Relaxed surfaces of RuAsSe (P21/c)

Miller indices refer to the conventional cell with roughly a = 6.1 Å, b = 6.1 Å, c = 6.2 Å, beta = 112.4°. A slab's termination, or an adsorbate's site, needn't be the most stable one. Unless it was free, the lattice is the bulk crystal's, which may come from another functional.

A (100) slab (8 As, 8 Ru and 8 Se atoms), relaxed in r2SCAN with the first 12 atoms held:
24
Lattice="6.0873 0 0 0 6.1726 0 0 0 23.8978" pbc="T T F"
As 5.286 3.01 9.947
As 3.845 6.096 9.947
Ru 6.074 0.749 10.68
Ru 3.057 3.836 10.68
Se 2.268 1.563 11.047
Se 0.776 4.649 11.047
Se 5.312 1.524 12.851
Se 3.819 4.61 12.851
Ru 3.03 2.337 13.218
Ru 0.013 5.423 13.218
As 2.242 0.077 13.951
As 0.801 3.163 13.951
Se 3.797 1.612 7.177
Se 5.334 4.698 7.177
Ru 6.048 2.43 7.9
Ru 3.083 5.516 7.9
As 0.833 0.188 8.127
As 2.211 3.274 8.127
As 3.877 2.898 15.771
As 5.254 5.985 15.771
Ru 3.004 0.656 15.998
Ru 0.039 3.742 15.998
Se 0.754 1.475 16.72
Se 2.29 4.561 16.72

A (001) slab (8 As, 8 Ru and 8 Se atoms), relaxed in r2SCAN with the first 12 atoms held:
24
Lattice="6.0873 0 0 0 6.1042 0 0 0 24.4386" pbc="T T F"
As 2.242 1.879 10.062
Se 0.776 4.689 10.431
Ru 0.013 0.886 10.545
Ru 3.057 4.038 11.042
Se 3.819 0.236 11.156
As 5.286 3.045 11.525
As 0.801 0.699 12.914
Se 2.268 3.509 13.283
Ru 3.03 5.811 13.397
Ru 6.074 2.858 13.894
Se 5.312 5.16 14.008
As 3.845 1.866 14.377
Se 2.385 6.08 7.415
As 0.909 3.222 7.457
Ru 3.044 2.273 7.96
Se 5.371 1.488 8.229
Ru 0.131 5.278 8.262
As 3.95 4.468 8.443
As 2.137 5.38 15.996
Se 0.716 2.256 16.209
Ru 5.956 4.57 16.177
Ru 3.043 1.471 16.478
As 5.178 0.522 16.982
Se 3.702 3.769 17.024

A (010) slab (8 As, 8 Ru and 8 Se atoms), relaxed in r2SCAN:
24
Lattice="6.1042 0 0 -2.3597 5.7038 0 0 0 25.1537" pbc="T T F"
Se 3.418 3.891 7.195
As 2.051 0.646 7.268
Ru 4.039 1.739 8.15
Ru -0.412 4.048 8.125
Se 0.264 1.793 8.742
As 1.843 5.006 8.783
As 3.044 2.156 10.257
Se -0.946 4.65 10.287
Ru 2.853 4.523 11.046
Ru 0.898 1.175 11.077
Se 4.7 1.058 11.829
As 0.714 3.537 11.866
As 1.894 0.685 13.287
Se 3.52 3.91 13.324
Ru 4.033 1.671 14.107
Ru -0.282 4.027 14.077
Se 0.234 1.798 14.867
As 1.864 5.008 14.897
As 3.023 2.154 16.371
Se -0.916 4.645 16.411
Ru 0.768 1.196 17.029
Ru 2.859 4.591 17.004
As 0.871 3.498 17.886
Se 4.598 1.04 17.959
